Relaxed structures: P63/mmc PtSn(10-10) on P-421m BaS3(100)

5 cells of PtSn(10-10) on 4 of BaS3(100), with [1-21-3] along [010]; the film is strained by +4.6% and −3.1% in the plane and −1.3% along its normal. The learned potential PET-MAD placed the film on the substrate, for up to three pairs of terminations. DFT then relaxed up to 6 Å on each side of the interface, with the rest of the substrate held and the rest of the film rigid, and the same atoms of each slab alone.

The interface (24 Ba, 40 Pt, 72 S and 40 Sn atoms), relaxed in r2SCAN+rVV10:
176
Lattice="0 6.8689 0 -16.6552 0 0 0 0 48" pbc="T T F"
S -14.52 1.434 7.045
S -10.356 1.434 7.045
S -6.192 1.434 7.045
S -2.028 1.434 7.045
S -13.4 0.137 8.181
S -9.236 0.137 8.181
S -5.072 0.137 8.181
S -0.908 0.137 8.181
Ba -12.511 3.363 8.515
Ba -8.347 3.363 8.515
Ba -4.184 3.363 8.515
Ba -0.02 3.363 8.515
S -14.518 5.71 9.431
S -10.354 5.71 9.431
S -6.19 5.71 9.431
S -2.027 5.71 9.431
S -14.668 2.168 10.587
S -10.504 2.168 10.587
S -6.34 2.168 10.587
S -2.176 2.168 10.587
Ba -12.519 6.821 11.746
Ba -8.355 6.821 11.746
Ba -4.191 6.821 11.746
Ba -0.027 6.821 11.746
S -15.799 3.409 11.814
S -11.635 3.409 11.814
S -7.471 3.409 11.814
S -3.308 3.409 11.814
S -14.669 4.665 13.006
S -10.505 4.665 13.006
S -6.341 4.665 13.006
S -2.177 4.665 13.006
S -14.478 1.231 13.979
S -10.314 1.231 13.979
S -6.15 1.231 13.979
S -1.987 1.231 13.979
S -13.355 0 15.21
S -9.191 0 15.21
S -5.028 0 15.21
S -0.864 0 15.21
Ba -12.491 3.434 15.21
Ba -8.328 3.434 15.21
Ba -4.164 3.434 15.21
Ba 0 3.434 15.21
S -14.478 5.638 16.441
S -10.314 5.638 16.441
S -6.15 5.638 16.441
S -1.987 5.638 16.441
S -14.669 2.204 17.413
S -10.505 2.204 17.413
S -6.341 2.204 17.413
S -2.177 2.204 17.413
Ba -12.491 0 18.644
Ba -8.328 0 18.644
Ba -4.164 0 18.644
Ba 0 0 18.644
S -15.792 3.434 18.644
S -11.628 3.434 18.644
S -7.464 3.434 18.644
S -3.3 3.434 18.644
S -14.669 4.665 19.875
S -10.505 4.665 19.875
S -6.341 4.665 19.875
S -2.177 4.665 19.875
S -14.478 1.231 20.848
S -10.314 1.231 20.848
S -6.15 1.231 20.848
S -1.987 1.231 20.848
S -13.324 0.003 22.057
S -5.003 0.04 22.104
Ba -12.477 3.399 22.078
Ba -8.325 3.44 22.098
Ba -0.003 3.431 22.059
Ba -4.196 3.451 22.082
S -9.218 6.839 22.091
S -0.9 6.828 22.066
S -14.426 5.625 23.306
S -10.35 5.6 23.333
S -2.075 5.631 23.298
S -6.114 5.711 23.4
S -10.513 2.101 24.23
S -14.699 2.166 24.269
S -2.187 2.204 24.3
S -6.367 2.311 24.366
Ba -0.016 6.801 25.264
Ba -8.379 0.063 25.435
S -3.395 3.49 25.384
S -11.68 3.304 25.466
S -15.804 3.408 25.514
Ba -12.454 6.855 25.54
Ba -4.227 0.258 25.649
S -7.431 3.622 25.619
S -2.244 4.75 26.619
S -14.623 4.757 26.59
S -10.572 4.469 26.819
S -6.406 5.05 26.862
Sn -6.863 2.134 28.44
Sn -10.351 6.721 28.557
Sn -0.325 1.021 28.655
Sn -13.701 3.81 28.792
Sn -3.496 4.945 28.856
Pt -6.171 4.706 29.308
Pt -11.057 4.12 29.375
Pt -14.419 1.362 29.522
Pt -4.504 2.589 29.549
Pt -12.749 6.221 29.528
Pt -2.86 0.56 29.554
Pt -9.335 2.103 29.598
Pt -7.851 6.759 29.588
Pt -16.192 3.36 29.747
Pt -1.018 5.499 29.742
Sn -5.359 0.222 30.583
Sn -11.885 1.739 30.564
Sn -2.003 2.937 30.621
Sn -8.604 4.426 30.589
Sn -15.213 5.864 30.611
Sn -5.374 3.772 31.834
Sn -11.871 5.053 31.837
Sn -8.618 0.982 31.946
Sn -15.251 2.313 31.989
Sn -1.975 6.499 32.004
Pt -11.125 0.622 32.983
Pt -6.117 1.33 32.995
Pt -1.112 2.032 33.045
Pt -12.767 2.69 32.986
Pt -7.802 3.381 33.013
Pt -2.843 4.037 32.965
Pt -14.393 4.781 32.97
Pt -9.431 5.447 33.007
Pt -4.472 6.128 32.984
Pt -16.115 6.789 33.041
Sn -13.614 0.289 34.112
Sn -3.621 1.663 34.112
Sn -10.283 3.037 34.112
Sn -0.29 4.411 34.112
Sn -6.952 5.784 34.112
Sn -0.29 0.976 35.398
Sn -6.952 2.35 35.398
Sn -13.614 3.724 35.398
Sn -3.621 5.098 35.398
Sn -10.283 6.471 35.398
Pt -2.787 0.632 36.501
Pt -14.445 1.319 36.499
Pt -9.449 2.006 36.501
Pt -4.452 2.693 36.499
Pt -16.111 3.379 36.501
Pt -11.114 4.066 36.499
Pt -6.118 4.753 36.501
Pt -1.121 5.44 36.499
Pt -12.78 6.127 36.501
Pt -7.783 6.814 36.499
Sn -5.287 0.29 37.603
Sn -11.949 1.663 37.603
Sn -1.956 3.037 37.603
Sn -8.618 4.411 37.603
Sn -15.28 5.785 37.603
Sn -8.616 0.975 38.902
Sn -15.278 2.349 38.902
Sn -5.285 3.723 38.902
Sn -11.947 5.096 38.902
Sn -1.954 6.47 38.902
Pt -11.105 0.619 39.955
Pt -6.127 1.331 39.959
Pt -1.112 1.993 39.955
Pt -12.789 2.705 39.959
Pt -7.774 3.367 39.955
Pt -2.796 4.079 39.959
Pt -14.436 4.741 39.955
Pt -9.458 5.452 39.959
Pt -4.443 6.114 39.955
Pt -16.12 6.826 39.959
Sn -13.613 0.288 40.946
Sn -3.62 1.662 40.946
Sn -10.282 3.036 40.946
Sn -0.289 4.41 40.946
Sn -6.951 5.784 40.946

The strained slab of P63/mmc PtSn(10-10) alone (40 Pt and 40 Sn atoms), relaxed in r2SCAN+rVV10:
80
Lattice="0 6.8689 0 -16.6552 0 0 0 0 25.6" pbc="T T F"
Sn -0.319 0.973 6.648
Sn -6.981 2.347 6.648
Sn -13.643 3.721 6.648
Sn -3.65 5.094 6.648
Sn -10.312 6.468 6.648
Pt -2.825 0.638 7.638
Pt -14.469 1.308 7.638
Pt -9.487 2.011 7.638
Pt -4.476 2.682 7.638
Pt -16.149 3.385 7.638
Pt -11.138 4.056 7.638
Pt -6.156 4.759 7.638
Pt -1.145 5.43 7.638
Pt -12.818 6.133 7.638
Pt -7.807 6.803 7.638
Sn -5.316 0.286 8.632
Sn -11.978 1.66 8.632
Sn -1.985 3.034 8.632
Sn -8.647 4.408 8.632
Sn -15.309 5.781 8.632
Sn -8.646 0.974 9.983
Sn -15.308 2.348 9.983
Sn -5.315 3.722 9.983
Sn -11.977 5.096 9.983
Sn -1.984 6.47 9.983
Pt -11.146 0.638 11.042
Pt -6.147 1.311 11.042
Pt -1.153 2.012 11.042
Pt -12.809 2.685 11.042
Pt -7.815 3.385 11.042
Pt -2.816 4.059 11.042
Pt -14.477 4.759 11.042
Pt -9.478 5.433 11.042
Pt -4.484 6.133 11.042
Pt -16.14 6.806 11.042
Sn -13.643 0.288 12.155
Sn -3.65 1.662 12.155
Sn -10.312 3.036 12.155
Sn -0.319 4.41 12.155
Sn -6.981 5.783 12.155
Sn -0.319 0.975 13.441
Sn -6.981 2.349 13.441
Sn -13.643 3.723 13.441
Sn -3.65 5.096 13.441
Sn -10.312 6.47 13.441
Pt -2.816 0.631 14.544
Pt -14.474 1.318 14.541
Pt -9.478 2.005 14.544
Pt -4.481 2.692 14.541
Pt -16.14 3.378 14.544
Pt -11.143 4.065 14.541
Pt -6.147 4.752 14.544
Pt -1.15 5.439 14.541
Pt -12.809 6.126 14.544
Pt -7.812 6.813 14.541
Sn -5.316 0.289 15.645
Sn -11.978 1.662 15.645
Sn -1.985 3.036 15.645
Sn -8.647 4.41 15.645
Sn -15.309 5.784 15.645
Sn -8.645 0.974 16.945
Sn -15.307 2.348 16.945
Sn -5.314 3.722 16.945
Sn -11.976 5.095 16.945
Sn -1.983 6.469 16.945
Pt -11.134 0.618 17.997
Pt -6.156 1.33 18.001
Pt -1.141 1.992 17.997
Pt -12.819 2.704 18.001
Pt -7.803 3.366 17.997
Pt -2.825 4.077 18.001
Pt -14.465 4.74 17.997
Pt -9.488 5.451 18.001
Pt -4.472 6.113 17.997
Pt -16.15 6.825 18.001
Sn -13.642 0.287 18.989
Sn -3.649 1.661 18.989
Sn -10.311 3.035 18.989
Sn -0.318 4.409 18.989
Sn -6.98 5.783 18.989
